Relaxed crystal structures

HfTe3 (P21/m), relaxed in vdW-DF3-opt2:
{"group": "P2_1/m", "cell": {"a": 5.92, "b": 3.873, "c": 10.064, "beta": 98.13}, "sites": [["Hf", "2e", 0.2098, 0.25, 0.3309], ["Te", "2e", 0.0755, 0.25, 0.8329], ["Te", "2e", 0.5902, 0.25, 0.8388], ["Te", "2e", 0.736, 0.25, 0.4458]]}

TiTe3 (P21/m), relaxed in vdW-DF3-opt2:
{"group": "P2_1/m", "cell": {"a": 5.898, "b": 3.706, "c": 9.865, "beta": 98}, "sites": [["Ti", "2e", 0.2125, 0.25, 0.3304], ["Te", "2e", 0.0682, 0.25, 0.8294], ["Te", "2e", 0.5885, 0.25, 0.8357], ["Te", "2e", 0.7362, 0.25, 0.4494]]}

NbTe3 (P21/m), relaxed in vdW-DF3-opt2:
{"group": "P2_1/m", "cell": {"a": 5.942, "b": 3.673, "c": 9.978, "beta": 97.78}, "sites": [["Nb", "2e", 0.2082, 0.25, 0.3291], ["Te", "2e", 0.0727, 0.25, 0.8364], ["Te", "2e", 0.5853, 0.25, 0.8367], ["Te", "2e", 0.739, 0.25, 0.4496]]}

NbTe3 (Cmcm), relaxed in vdW-DF3-opt2:
{"group": "Cmcm", "cell": {"a": 3.606, "b": 13.338, "c": 8.73}, "sites": [["Nb", "4c", 0, 0.2352, 0.25], ["Te", "4c", 0, 0.5742, 0.25], ["Te", "8f", 0, 0.1478, 0.5646]]}

ScTe3 (Cmcm), relaxed in vdW-DF3-opt2:
{"group": "Cmcm", "cell": {"a": 4.245, "b": 24.607, "c": 4.258}, "sites": [["Sc", "4c", 0, 0.1707, 0.25], ["Te", "4c", 0, 0.9255, 0.25], ["Te", "4c", 0, 0.5746, 0.25], ["Te", "4c", 0, 0.2927, 0.25]]}

PdTe3 (R-3m), relaxed in vdW-DF3-opt2:
{"group": "R-3m", "cell": {"a": 4.091, "c": 43.219}, "sites": [["Pd", "6c", 0, 0, 0.4414], ["Te", "6c", 0, 0, 0.3098], ["Te", "6c", 0, 0, 0.0748], ["Te", "6c", 0, 0, 0.1942]]}

GeTe3 (R-3m), relaxed in vdW-DF3-opt2:
{"group": "R-3m", "cell": {"a": 4.194, "c": 45.368}, "sites": [["Ge", "6c", 0, 0, 0.4397], ["Te", "6c", 0, 0, 0.3119], ["Te", "6c", 0, 0, 0.0677], ["Te", "6c", 0, 0, 0.1925]]}

SbTe3 (R-3m), relaxed in vdW-DF3-opt2:
{"group": "R-3m", "cell": {"a": 4.307, "c": 47.89}, "sites": [["Sb", "6c", 0, 0, 0.4367], ["Te", "6c", 0, 0, 0.3143], ["Te", "6c", 0, 0, 0.0629], ["Te", "6c", 0, 0, 0.1933]]}

LaTe3 (Cmcm), relaxed in vdW-DF3-opt2:
{"group": "Cmcm", "cell": {"a": 4.403, "b": 26.227, "c": 4.42}, "sites": [["La", "4c", 0, 0.1689, 0.25], ["Te", "4c", 0, 0.9301, 0.25], ["Te", "4c", 0, 0.5701, 0.25], ["Te", "4c", 0, 0.2961, 0.25]]}

PaTe3 (P21/m), relaxed in vdW-DF3-opt2:
{"group": "P2_1/m", "cell": {"a": 6.135, "b": 4.163, "c": 9.986, "beta": 98.83}, "sites": [["Pa", "2e", 0.2069, 0.25, 0.327], ["Te", "2e", 0.0875, 0.25, 0.8384], ["Te", "2e", 0.5831, 0.25, 0.8404], ["Te", "2e", 0.7348, 0.25, 0.4399]]}
